Relaxed structures from a DFT study of interstitial H in amorphous Ga-Zn oxide (Ga:Zn = 1:1)

They can include metastable forms and reference structures, such as a clean host or a free molecule. Learned potentials proposed many of the starting structures, and made any amorphous part.

A periodic cell (Ga36HO90Zn36, charge +1), relaxed in HSE06:
163
Lattice="12.6629 0 0 0 12.6629 0 0 0 12.6629" pbc="T T T"
Zn 4.126 6.527 0.024
Ga 1.297 5.143 0.119
O 12.025 12.03 0.057
O 0.93 6.944 0.237
O 6.537 1.528 0.345
Ga 0.565 10.655 0.324
Zn 7.624 12.442 0.317
O 9.264 0.81 0.402
Zn 2.328 0.458 0.46
O 3.543 1.955 0.512
Ga 3.606 9.912 0.474
O 2.3 11.175 0.531
Ga 10.861 0.384 1.143
Ga 12.292 7.886 1.123
O 11.892 1.93 1.24
O 7.997 3.725 1.258
O 0.434 4.144 1.445
O 8.841 6.349 1.399
Ga 6.97 6.349 1.494
Ga 7.7 9.505 1.53
Ga 9.537 4.576 1.61
O 0.396 9.468 1.708
O 7.078 11.205 1.686
O 4.177 6.5 2.033
O 6.549 8.131 2.029
Zn 6.826 2.536 2.144
O 1.438 0.613 2.207
O 3.756 9.324 2.167
Ga 3.806 2.23 2.308
Ga 0.662 2.351 2.445
O 5.125 3.452 2.386
O 11.577 6.916 2.445
O 9.301 9.217 2.486
O 10.467 12.202 2.723
Ga 4.877 8.029 2.806
O 4.316 0.508 2.882
O 10.546 4.247 3.048
Zn 12.274 5.182 3.01
Zn 9.793 7.34 3.009
Zn 1.873 9.354 2.976
O 2.364 3.028 3.063
Ga 4.636 5.053 3.11
O 6.455 5.611 3.118
Zn 6.102 12.221 3.097
Ga 2.629 12.63 3.445
O 7.32 1.176 3.499
Ga 10.106 10.528 3.488
Zn 9.099 0.415 3.866
O 2.532 10.867 4.008
O 12.632 2.502 4.176
O 8.871 6.494 4.407
O 1.38 8.131 4.384
Ga 7.561 5.296 4.576
O 4.862 8.293 4.624
O 11.472 10.005 4.593
O 5.976 11.054 4.624
Zn 10.162 3.323 4.707
O 8.127 3.572 4.737
O 3.73 5.277 4.665
O 8.865 11.274 4.661
Zn 1.629 3.473 4.834
O 0.635 5.261 4.802
Zn 4.278 10.256 4.819
Zn 2.278 6.522 5.048
O 2.344 0.615 5.136
Ga 7.007 2.167 5.108
Ga 12.457 8.547 5.156
Zn 12.287 1.03 5.251
O 10.25 1.349 5.292
O 5.301 2.645 5.339
O 11.216 7.248 5.465
Ga 7.466 10.572 5.612
Zn 1.79 11.465 5.773
Zn 3.848 1.503 5.877
Ga 6.141 7.722 5.861
O 7.71 8.732 5.862
O 6.566 5.931 6.016
Zn 9.272 7.479 5.993
Ga 12.002 5.684 6.056
Zn 4.444 4.274 6.173
O 10.803 4.323 6.29
O 0.092 12.186 6.321
O 7.682 0.965 6.377
O 2.663 3.154 6.438
Zn 11.379 10.754 6.451
O 3.301 10.472 6.596
Ga 9.483 0.674 6.845
O 2.522 7.025 6.951
O 12.575 9.194 6.963
O 4.71 0.305 7.164
Zn 3.434 8.657 7.264
O 9.972 11.632 7.332
O 7.047 11.071 7.362
O 5.359 8.188 7.465
Ga 6.487 0.152 7.581
O 8.283 3.801 7.842
Ga 9.807 4.744 7.761
Zn 6.843 5.043 7.845
O 12.316 6.146 7.829
O 9.355 6.562 7.753
O 5.085 4.259 7.955
Ga 3.825 11.572 7.989
Zn 0.576 0.155 8.111
O 0.303 2.126 8.119
Ga 1.876 3.045 8.07
Ga 12.409 7.933 8.282
Zn 6.558 9.51 8.511
O 9.741 1.315 8.588
Ga 2.265 6.343 8.605
O 2.39 12.408 8.752
O 1.645 4.647 8.931
O 6.554 1.295 9.025
Zn 5.149 2.642 8.97
Zn 5.252 6.849 8.984
Zn 8.159 2.366 9.148
O 2.967 9.389 9.144
Zn 11.357 2.233 9.221
O 5.048 10.963 9.235
Zn 10.252 11.883 9.217
Ga 9.364 7.522 9.307
H 2.119 8.939 9.321
O 3.128 2.502 9.361
O 10.694 4.28 9.4
O 1.128 7.569 9.503
O 11.053 8.357 9.467
O 8.141 8.826 9.534
Zn 12.536 4.983 9.601
O 6.875 5.996 9.624
O 12.1 12.345 9.555
O 3.66 6.224 9.762
Ga 2.803 0.865 10.135
O 5.661 8.454 10.114
Zn 3.41 4.387 10.476
Ga 4.189 9.336 10.529
O 10.133 10.766 10.764
Ga 5.573 11.85 10.776
O 5.172 3.42 10.936
O 8.226 3.489 10.868
Ga 9.657 4.66 10.926
O 9.319 6.464 10.873
O 4.457 0.621 10.961
Ga 11.352 9.45 10.98
Zn 8.329 10.168 10.983
Zn 6.577 4.725 11.054
Zn 7.01 7.553 11.108
Ga 12.409 0.375 11.184
O 11.498 1.974 11.164
O 7.308 11.78 11.171
O 1.518 0.793 11.398
O 0.227 4.423 11.446
Zn 1.47 8.007 11.382
O 0.468 9.74 11.374
O 4.723 10.567 11.856
O 3.338 8.382 12.009
Ga 5.021 2.016 12.113
O 3.019 5.023 12.279
O 8.001 8.838 12.449
Zn 8.376 2.405 12.495
Ga 11.918 3.22 12.524
O 6.197 6.189 12.476
O 11.061 8.42 12.509
O 10.37 4.282 12.603
Zn 9.444 7.478 12.579

A periodic cell (Ga36HO90Zn36, charge +1), relaxed in r2SCAN:
163
Lattice="12.6629 0 0 0 12.6629 0 0 0 12.6629" pbc="T T T"
Zn 4.149 6.539 0.034
O 12.043 12.022 0.044
Ga 1.308 5.114 0.217
O 0.859 6.91 0.314
Ga 0.601 10.664 0.329
Zn 7.629 12.464 0.336
O 6.546 1.545 0.359
Zn 2.315 0.498 0.452
O 9.267 0.854 0.46
O 3.539 1.995 0.506
Ga 3.634 9.92 0.473
O 2.331 11.203 0.529
Ga 10.897 0.401 1.13
O 11.946 1.96 1.201
O 7.986 3.777 1.237
Ga 12.301 7.944 1.175
O 8.909 6.358 1.397
Ga 7.006 6.303 1.485
Ga 7.691 9.529 1.506
O 0.498 4.233 1.626
Ga 9.574 4.548 1.583
O 0.451 9.506 1.75
O 7.067 11.225 1.695
O 4.218 6.506 2.046
O 6.616 8.108 2.034
O 1.452 0.65 2.209
Zn 6.862 2.551 2.16
O 3.846 9.359 2.165
Ga 3.855 2.265 2.301
O 5.172 3.491 2.389
Ga 0.706 2.419 2.454
O 9.301 9.262 2.465
O 10.518 12.223 2.721
O 11.675 7.219 2.778
Ga 4.938 8.036 2.81
O 4.372 0.54 2.865
O 10.58 4.321 3.042
Zn 9.638 7.402 2.976
Zn 2.006 9.398 2.969
O 2.428 3.042 3.105
Zn 12.31 5.202 3.106
O 6.52 5.624 3.146
Zn 6.107 12.208 3.14
Ga 4.681 5.081 3.155
Ga 2.685 0.004 3.421
O 7.337 1.176 3.489
Ga 10.109 10.564 3.499
Zn 9.127 0.455 3.821
O 2.621 10.907 4.011
O 12.647 2.566 4.188
O 1.43 8.135 4.309
Ga 12.273 8.234 4.349
O 9.017 6.441 4.447
O 11.486 9.899 4.529
Ga 7.645 5.289 4.594
O 4.873 8.262 4.625
Zn 10.244 3.323 4.705
O 8.207 3.553 4.708
O 3.766 5.307 4.718
O 5.967 11.039 4.667
O 8.866 11.32 4.65
O 0.679 5.331 4.843
Zn 1.683 3.517 4.856
Zn 4.296 10.171 4.952
O 2.368 0.694 5.104
Ga 7.074 2.165 5.119
Zn 2.358 6.598 5.115
Zn 12.332 1.046 5.225
O 10.302 1.331 5.254
O 5.37 2.669 5.369
O 11.321 7.375 5.65
Ga 7.492 10.559 5.616
Zn 1.824 11.559 5.713
O 7.758 8.717 5.765
Zn 3.893 1.54 5.864
Ga 6.158 7.709 5.883
O 6.612 5.902 6.005
Zn 9.328 7.522 6.009
Ga 12.054 5.733 6.112
Zn 4.535 4.311 6.203
O 10.857 4.343 6.264
O 0.103 12.161 6.258
O 7.752 0.931 6.359
O 2.725 3.178 6.447
Zn 11.603 10.525 6.46
O 3.187 10.457 6.638
Ga 9.568 0.54 6.779
O 2.323 7.111 7.036
O 4.75 0.255 7.084
O 10.125 11.502 7.25
Zn 2.142 8.993 7.341
O 0.183 9.295 7.429
O 7.107 11.058 7.386
O 5.457 8.162 7.478
Ga 6.529 0.144 7.553
Ga 9.927 4.794 7.782
O 9.286 6.573 7.755
O 8.389 3.834 7.865
Zn 6.954 5.099 7.861
O 12.107 6.095 7.914
O 5.177 4.307 7.978
Ga 3.848 11.574 7.958
Zn 0.583 0.095 8.067
O 0.327 2.058 8.078
Ga 1.882 3.026 8.057
Ga 12.342 7.851 8.426
O 9.797 1.219 8.529
Zn 6.506 9.479 8.493
Ga 2.281 6.324 8.667
O 2.413 12.406 8.741
O 1.626 4.617 8.9
Zn 5.234 6.845 8.888
O 6.572 1.305 8.99
Zn 5.195 2.68 8.972
Zn 8.22 2.327 9.066
Zn 11.365 2.259 9.135
Zn 10.328 11.775 9.142
O 5.012 10.928 9.234
Ga 9.27 7.501 9.33
O 3.164 2.511 9.35
O 10.769 4.251 9.44
O 2.631 9.46 9.359
O 10.958 8.352 9.543
O 12.196 12.151 9.529
O 6.902 6.053 9.639
O 8.072 8.831 9.583
Zn 12.602 5.121 9.739
O 0.907 7.144 9.731
O 3.692 6.197 9.784
H 1.87 9.913 9.762
Ga 2.819 0.876 10.122
O 5.546 8.427 10.109
Zn 3.4 4.37 10.507
Ga 4.104 9.351 10.502
O 8.215 3.455 10.831
O 10.139 10.799 10.787
Ga 5.574 11.84 10.765
O 5.182 3.434 10.94
Ga 9.647 4.623 10.898
O 9.345 6.429 10.885
O 4.468 0.624 10.963
Zn 6.583 4.746 11.012
Ga 11.334 9.453 11.024
Zn 8.325 10.21 10.961
Ga 12.418 0.3 11.114
O 11.456 1.873 11.072
Zn 6.926 7.606 11.112
O 7.309 11.817 11.181
O 1.514 0.792 11.377
Zn 1.487 7.925 11.401
O 0.479 9.698 11.391
O 0.315 4.311 11.518
O 4.727 10.557 11.836
O 3.312 8.371 12.048
Ga 5.032 2.023 12.113
O 3.016 5.053 12.3
Ga 11.891 3.112 12.4
O 7.99 8.864 12.428
Zn 8.354 2.413 12.469
O 6.213 6.19 12.476
Zn 9.414 7.492 12.526
O 10.388 4.228 12.571
O 11.035 8.456 12.601

A periodic cell (Ga36HO90Zn36, charge +1), relaxed in HSE06:
163
Lattice="12.6629 0 0 0 12.6629 0 0 0 12.6629" pbc="T T T"
Zn 4.147 6.534 0.05
O 12.048 12.025 0.042
Ga 1.303 5.114 0.22
O 0.852 6.907 0.317
Ga 0.596 10.663 0.326
Zn 7.627 12.463 0.326
Zn 2.33 0.491 0.445
O 9.279 0.833 0.433
O 6.551 1.545 0.352
O 3.558 1.986 0.497
Ga 3.619 9.911 0.469
O 2.323 11.193 0.526
Ga 10.898 0.397 1.126
O 11.949 1.953 1.2
O 8.014 3.742 1.248
Ga 12.302 7.946 1.176
O 8.9 6.349 1.397
Ga 7.001 6.325 1.489
Ga 7.695 9.531 1.507
O 0.502 4.225 1.624
Ga 9.576 4.546 1.586
O 0.45 9.505 1.742
O 7.072 11.222 1.69
O 6.614 8.118 2.041
O 4.235 6.509 2.055
O 1.47 0.653 2.2
Zn 6.853 2.549 2.155
O 3.836 9.346 2.154
Ga 3.853 2.266 2.29
O 5.166 3.49 2.402
Ga 0.712 2.41 2.452
O 9.299 9.262 2.465
O 10.513 12.22 2.715
O 4.374 0.542 2.847
O 11.676 7.221 2.773
Ga 4.938 8.045 2.813
O 10.577 4.326 3.047
Zn 9.643 7.396 2.969
Zn 1.999 9.402 2.971
O 2.43 3.037 3.093
Zn 12.314 5.19 3.107
O 6.524 5.617 3.135
Zn 6.112 12.207 3.138
Ga 4.687 5.082 3.159
Ga 2.697 0.004 3.411
O 7.34 1.18 3.494
Ga 10.108 10.563 3.494
Zn 9.126 0.445 3.832
O 2.63 10.911 4.002
O 0.001 2.549 4.18
O 1.419 8.129 4.298
Ga 12.268 8.232 4.343
O 9.003 6.454 4.443
O 11.483 9.895 4.519
Ga 7.64 5.299 4.59
O 4.889 8.274 4.622
O 8.866 11.309 4.646
Zn 10.217 3.344 4.719
O 8.191 3.563 4.717
O 3.772 5.313 4.716
O 5.969 11.047 4.673
Zn 1.685 3.5 4.85
O 0.674 5.325 4.85
Zn 4.3 10.175 4.96
O 2.39 0.691 5.088
Ga 7.075 2.164 5.118
Zn 2.346 6.592 5.123
Zn 12.306 1.04 5.219
O 10.292 1.339 5.26
O 5.376 2.659 5.375
O 11.317 7.372 5.636
Ga 7.491 10.563 5.618
Zn 1.837 11.573 5.701
O 7.753 8.726 5.774
Zn 3.902 1.532 5.872
Ga 6.16 7.716 5.887
O 6.621 5.917 6.001
Zn 9.319 7.517 6.012
Ga 12.05 5.739 6.109
Zn 4.529 4.295 6.198
O 10.853 4.356 6.27
O 0.115 12.165 6.255
O 7.755 0.935 6.36
O 2.721 3.167 6.449
Zn 11.608 10.535 6.45
O 3.179 10.461 6.643
Ga 9.566 0.547 6.787
O 2.318 7.121 7.039
O 4.755 0.246 7.091
O 10.133 11.517 7.248
Zn 2.127 9.002 7.356
O 0.169 9.291 7.436
O 7.11 11.066 7.384
O 5.462 8.158 7.48
Ga 6.532 0.148 7.552
Ga 9.937 4.807 7.792
O 9.298 6.581 7.765
O 8.404 3.849 7.876
Zn 6.959 5.096 7.854
O 12.103 6.104 7.906
O 5.183 4.311 7.969
Ga 3.848 11.572 7.96
Zn 0.586 0.101 8.07
O 0.333 2.06 8.085
Ga 1.882 3.028 8.058
Ga 12.332 7.85 8.43
O 9.801 1.228 8.527
Zn 6.504 9.476 8.489
Ga 2.264 6.321 8.658
O 2.424 12.422 8.734
O 1.609 4.62 8.879
Zn 5.227 6.844 8.894
O 6.578 1.321 8.971
Zn 5.194 2.691 8.973
Zn 8.227 2.336 9.064
Zn 11.371 2.26 9.143
Zn 10.339 11.784 9.142
O 5.008 10.924 9.231
Ga 9.266 7.5 9.339
O 3.159 2.52 9.356
O 10.773 4.261 9.446
O 2.62 9.47 9.373
O 12.197 12.171 9.535
O 6.891 6.05 9.638
O 10.955 8.339 9.556
O 8.065 8.823 9.589
Zn 12.605 5.125 9.745
O 0.902 7.145 9.726
O 3.675 6.19 9.766
H 1.864 9.915 9.782
Ga 2.826 0.883 10.117
O 5.534 8.425 10.114
Zn 3.41 4.378 10.515
Ga 4.093 9.34 10.505
O 8.228 3.459 10.838
O 10.138 10.783 10.775
Ga 5.56 11.823 10.765
O 4.476 0.623 10.95
O 5.188 3.435 10.944
Ga 9.654 4.623 10.904
O 9.333 6.424 10.887
Zn 6.595 4.744 11.018
Ga 11.328 9.443 11.029
Zn 8.326 10.203 10.967
Ga 12.431 0.308 11.121
O 11.477 1.88 11.078
Zn 6.92 7.603 11.104
O 7.289 11.796 11.184
O 1.528 0.783 11.372
Zn 1.476 7.921 11.403
O 0.467 9.693 11.396
O 0.31 4.316 11.528
O 4.699 10.554 11.829
O 3.304 8.368 12.047
Ga 5.044 2.016 12.101
O 3.007 5.06 12.304
Ga 11.893 3.115 12.41
O 7.991 8.858 12.436
Zn 8.367 2.405 12.474
O 6.216 6.192 12.484
Zn 9.412 7.486 12.528
O 10.393 4.231 12.576
O 11.035 8.444 12.603

A periodic cell (Ga36HO90Zn36, charge +1), relaxed in r2SCAN:
163
Lattice="12.6629 0 0 0 12.6629 0 0 0 12.6629" pbc="T T T"
Zn 4.116 6.505 0.031
Ga 1.284 5.185 0.115
O 12.038 12.062 0.054
O 0.949 6.992 0.225
Ga 0.572 10.678 0.323
O 9.256 0.858 0.446
O 6.541 1.539 0.392
Ga 3.626 9.944 0.436
Zn 7.64 12.46 0.374
Zn 2.316 0.487 0.467
O 3.544 1.969 0.539
O 2.314 11.202 0.523
Ga 10.873 0.413 1.14
Ga 12.29 7.907 1.106
O 11.882 1.967 1.237
O 7.961 3.766 1.287
O 0.428 4.174 1.443
O 8.842 6.362 1.397
Ga 6.972 6.32 1.505
Ga 7.692 9.495 1.522
Ga 9.537 4.585 1.618
O 0.368 9.501 1.717
O 7.057 11.195 1.704
O 4.142 6.489 2.036
O 6.543 8.118 2.022
O 3.761 9.349 2.137
O 1.4 0.63 2.201
Zn 6.845 2.536 2.206
Ga 3.798 2.233 2.342
O 5.133 3.439 2.449
O 11.568 6.916 2.417
Ga 0.643 2.38 2.453
O 9.304 9.202 2.48
O 10.478 12.215 2.717
Ga 4.858 8.029 2.782
O 4.277 0.504 2.927
O 10.557 4.231 3.044
Zn 12.278 5.197 3.008
Zn 9.795 7.326 3.024
Zn 1.869 9.354 2.95
O 2.348 3.044 3.081
Ga 4.617 5.056 3.132
O 6.437 5.624 3.143
Zn 6.04 12.223 3.082
Ga 10.148 10.524 3.448
O 7.29 1.129 3.535
Ga 2.567 12.635 3.46
Zn 9.096 0.412 3.86
O 2.472 10.871 3.995
O 12.597 2.521 4.194
O 8.91 6.384 4.392
O 1.385 8.133 4.375
Ga 7.554 5.232 4.578
O 4.801 8.251 4.607
O 11.474 10.035 4.615
O 5.911 10.982 4.564
O 8.876 11.245 4.618
Zn 10.17 3.293 4.694
O 8.101 3.497 4.741
O 3.717 5.263 4.697
O 0.644 5.268 4.785
Zn 4.194 10.212 4.833
Zn 1.627 3.477 4.858
Zn 2.294 6.541 5.052
O 2.227 0.625 5.151
Ga 6.968 2.099 5.176
Ga 12.465 8.566 5.156
Zn 12.351 1.042 5.286
O 10.233 1.325 5.312
O 5.259 2.583 5.419
O 11.205 7.26 5.404
Ga 7.438 10.441 5.373
O 7.681 8.642 5.713
Ga 6.083 7.662 5.83
Zn 1.731 11.441 5.797
Zn 3.803 1.405 5.938
Ga 11.989 5.691 6.018
O 6.553 5.882 6.014
Zn 9.267 7.43 5.952
Zn 4.431 4.24 6.194
O 10.791 4.322 6.266
O 0.022 12.174 6.368
O 7.618 0.901 6.468
O 2.665 3.125 6.453
O 3.212 10.409 6.542
Zn 11.315 10.754 6.491
Ga 9.441 0.719 6.869
O 4.665 0.065 7.042
O 2.513 7.014 6.972
O 12.558 9.208 6.968
O 7.359 10.988 7.246
O 5.373 8.192 7.45
Zn 3.357 8.656 7.375
H 8.361 11.111 7.404
O 9.844 11.607 7.392
Ga 6.364 0.04 7.701
O 9.319 6.578 7.738
O 8.302 3.798 7.837
Ga 9.825 4.764 7.755
Zn 6.864 5.045 7.846
O 12.258 6.158 7.793
O 5.068 4.33 7.986
Zn 0.608 0.145 8.131
O 0.294 2.115 8.106
Ga 1.87 3.04 8.087
Ga 3.774 11.346 8.094
Ga 12.442 7.939 8.29
Zn 6.544 9.463 8.54
O 9.759 1.321 8.621
Ga 2.3 6.333 8.634
O 2.432 12.452 8.734
Zn 5.278 6.823 8.95
O 6.521 1.337 9.026
Zn 5.157 2.702 8.985
O 1.66 4.642 8.951
O 5.503 11.265 8.999
O 3.222 9.694 9.058
Zn 11.378 2.319 9.22
Zn 8.14 2.374 9.151
Ga 9.376 7.554 9.29
Zn 10.253 11.985 9.288
O 3.151 2.518 9.372
O 10.713 4.319 9.401
O 11.06 8.397 9.451
O 8.179 8.896 9.484
Zn 12.557 5.135 9.616
O 6.897 5.997 9.636
O 1.043 7.386 9.563
O 12.128 12.307 9.564
O 3.688 6.274 9.813
Ga 2.843 0.868 10.141
O 5.688 8.45 10.115
Zn 3.389 4.385 10.487
Ga 4.123 9.188 10.528
O 10.127 10.812 10.792
Ga 5.627 11.844 10.763
O 8.219 3.498 10.869
Ga 9.65 4.684 10.916
O 9.318 6.497 10.864
O 4.477 0.599 10.997
O 5.168 3.425 10.96
Ga 11.357 9.492 10.966
Zn 8.333 10.179 10.992
Zn 6.568 4.726 11.064
Zn 7.013 7.531 11.134
Ga 12.431 0.399 11.173
O 11.497 1.99 11.151
O 7.351 11.806 11.232
Zn 1.458 8.049 11.319
O 1.535 0.837 11.396
O 0.207 4.47 11.438
O 0.475 9.772 11.367
O 4.705 10.539 11.736
O 3.321 8.354 12.031
Ga 5.028 2.012 12.139
O 3.01 5.007 12.287
O 7.993 8.835 12.435
Zn 8.356 2.438 12.513
Ga 11.914 3.249 12.511
O 6.182 6.178 12.485
O 11.055 8.456 12.497
O 10.347 4.29 12.599
Zn 9.457 7.488 12.586

A periodic cell (Ga36HO90Zn36, charge +1), relaxed in HSE06:
163
Lattice="12.6629 0 0 0 12.6629 0 0 0 12.6629" pbc="T T T"
Zn 4.113 6.501 0.042
Ga 1.278 5.183 0.117
O 12.042 12.061 0.053
O 0.94 6.986 0.223
Ga 0.568 10.672 0.319
O 9.267 0.84 0.426
O 6.545 1.541 0.384
Ga 3.612 9.936 0.43
Zn 7.638 12.46 0.365
Zn 2.331 0.479 0.459
O 3.562 1.961 0.529
O 2.307 11.192 0.513
Ga 10.875 0.407 1.137
Ga 12.289 7.904 1.104
O 11.888 1.957 1.239
O 7.984 3.739 1.294
O 0.428 4.165 1.439
O 8.837 6.352 1.396
Ga 6.97 6.339 1.506
Ga 7.698 9.498 1.526
Ga 9.538 4.582 1.619
O 0.371 9.493 1.707
O 7.066 11.195 1.702
O 4.161 6.494 2.042
O 6.546 8.127 2.029
O 3.755 9.337 2.125
O 1.421 0.631 2.191
Zn 6.832 2.54 2.199
Ga 3.795 2.236 2.327
O 11.568 6.91 2.408
Ga 0.648 2.367 2.451
O 5.124 3.442 2.457
O 9.305 9.208 2.482
O 10.476 12.212 2.713
Ga 4.862 8.039 2.782
O 4.282 0.509 2.907
O 10.55 4.233 3.049
Zn 12.274 5.19 3.005
Zn 9.797 7.325 3.017
Zn 1.862 9.355 2.958
O 2.348 3.04 3.068
Ga 4.622 5.061 3.136
O 6.443 5.616 3.131
Zn 6.048 12.226 3.083
Ga 10.147 10.527 3.449
Ga 2.583 12.636 3.449
O 7.294 1.14 3.539
Zn 9.095 0.407 3.865
O 2.486 10.875 3.983
O 12.615 2.502 4.188
O 8.9 6.401 4.39
O 1.37 8.136 4.381
Ga 7.551 5.247 4.574
O 4.82 8.265 4.601
O 11.467 10.032 4.615
O 5.918 10.996 4.574
O 8.874 11.242 4.614
Zn 10.139 3.317 4.707
O 3.723 5.273 4.695
O 8.087 3.513 4.753
O 0.639 5.262 4.792
Zn 4.202 10.219 4.837
Zn 1.627 3.463 4.85
O 2.255 0.623 5.135
Zn 2.279 6.536 5.063
Ga 6.971 2.102 5.176
Ga 12.454 8.566 5.164
Zn 12.31 1.038 5.282
O 10.223 1.332 5.318
O 5.267 2.58 5.424
O 11.203 7.258 5.407
Ga 7.439 10.451 5.382
O 7.677 8.656 5.73
Ga 6.085 7.674 5.835
Zn 1.75 11.46 5.782
Zn 3.816 1.401 5.939
Ga 11.987 5.693 6.017
O 6.566 5.903 6.01
Zn 9.26 7.426 5.959
Zn 4.425 4.23 6.191
O 10.788 4.331 6.272
O 0.037 12.18 6.365
O 7.62 0.908 6.468
O 2.661 3.121 6.455
O 3.219 10.417 6.543
Zn 11.329 10.763 6.489
Ga 9.437 0.719 6.874
O 2.504 7.024 6.979
O 12.537 9.197 6.973
O 4.671 0.065 7.053
O 7.365 11.004 7.25
Zn 3.357 8.664 7.377
H 8.361 11.124 7.407
O 9.849 11.614 7.389
O 5.369 8.189 7.452
Ga 6.366 0.049 7.702
O 9.325 6.578 7.747
O 8.316 3.81 7.849
Ga 9.836 4.771 7.767
Zn 6.874 5.047 7.838
O 12.254 6.159 7.788
O 5.079 4.338 7.977
Zn 0.613 0.148 8.136
O 0.302 2.114 8.116
Ga 1.87 3.041 8.087
Ga 3.776 11.349 8.095
Ga 12.424 7.933 8.293
Zn 6.533 9.455 8.546
O 9.762 1.323 8.618
Ga 2.28 6.331 8.628
O 2.442 12.46 8.732
O 1.647 4.641 8.938
O 6.525 1.35 9.012
Zn 5.155 2.715 8.987
Zn 5.265 6.814 8.956
O 5.501 11.261 8.998
Zn 8.148 2.378 9.149
O 3.22 9.702 9.058
Zn 11.383 2.307 9.229
Ga 9.365 7.544 9.3
Zn 10.266 11.983 9.284
O 3.147 2.525 9.374
O 10.718 4.318 9.407
O 11.048 8.384 9.457
O 8.162 8.875 9.503
Zn 12.558 5.135 9.624
O 6.888 5.999 9.635
O 1.027 7.38 9.56
O 12.129 12.326 9.571
O 3.668 6.267 9.799
Ga 2.85 0.873 10.136
O 5.667 8.445 10.117
Zn 3.39 4.391 10.493
Ga 4.112 9.193 10.526
O 10.127 10.795 10.775
Ga 5.618 11.831 10.761
O 8.229 3.498 10.875
Ga 9.659 4.676 10.922
O 9.316 6.483 10.865
O 4.486 0.599 10.984
O 5.171 3.429 10.962
Ga 11.348 9.477 10.969
Zn 8.335 10.173 11.001
Zn 6.579 4.727 11.065
Zn 7.001 7.537 11.128
Ga 12.444 0.403 11.181
O 11.518 1.992 11.16
O 7.335 11.788 11.236
Zn 1.447 8.043 11.317
O 1.548 0.826 11.389
O 0.204 4.47 11.447
O 0.459 9.763 11.37
O 4.688 10.538 11.733
O 3.311 8.357 12.021
Ga 5.038 2.007 12.127
O 3.001 5.013 12.29
O 7.993 8.83 12.444
Zn 8.368 2.43 12.518
Ga 11.919 3.248 12.522
O 6.186 6.183 12.49
O 11.052 8.444 12.498
O 10.352 4.284 12.604
Zn 9.451 7.479 12.582
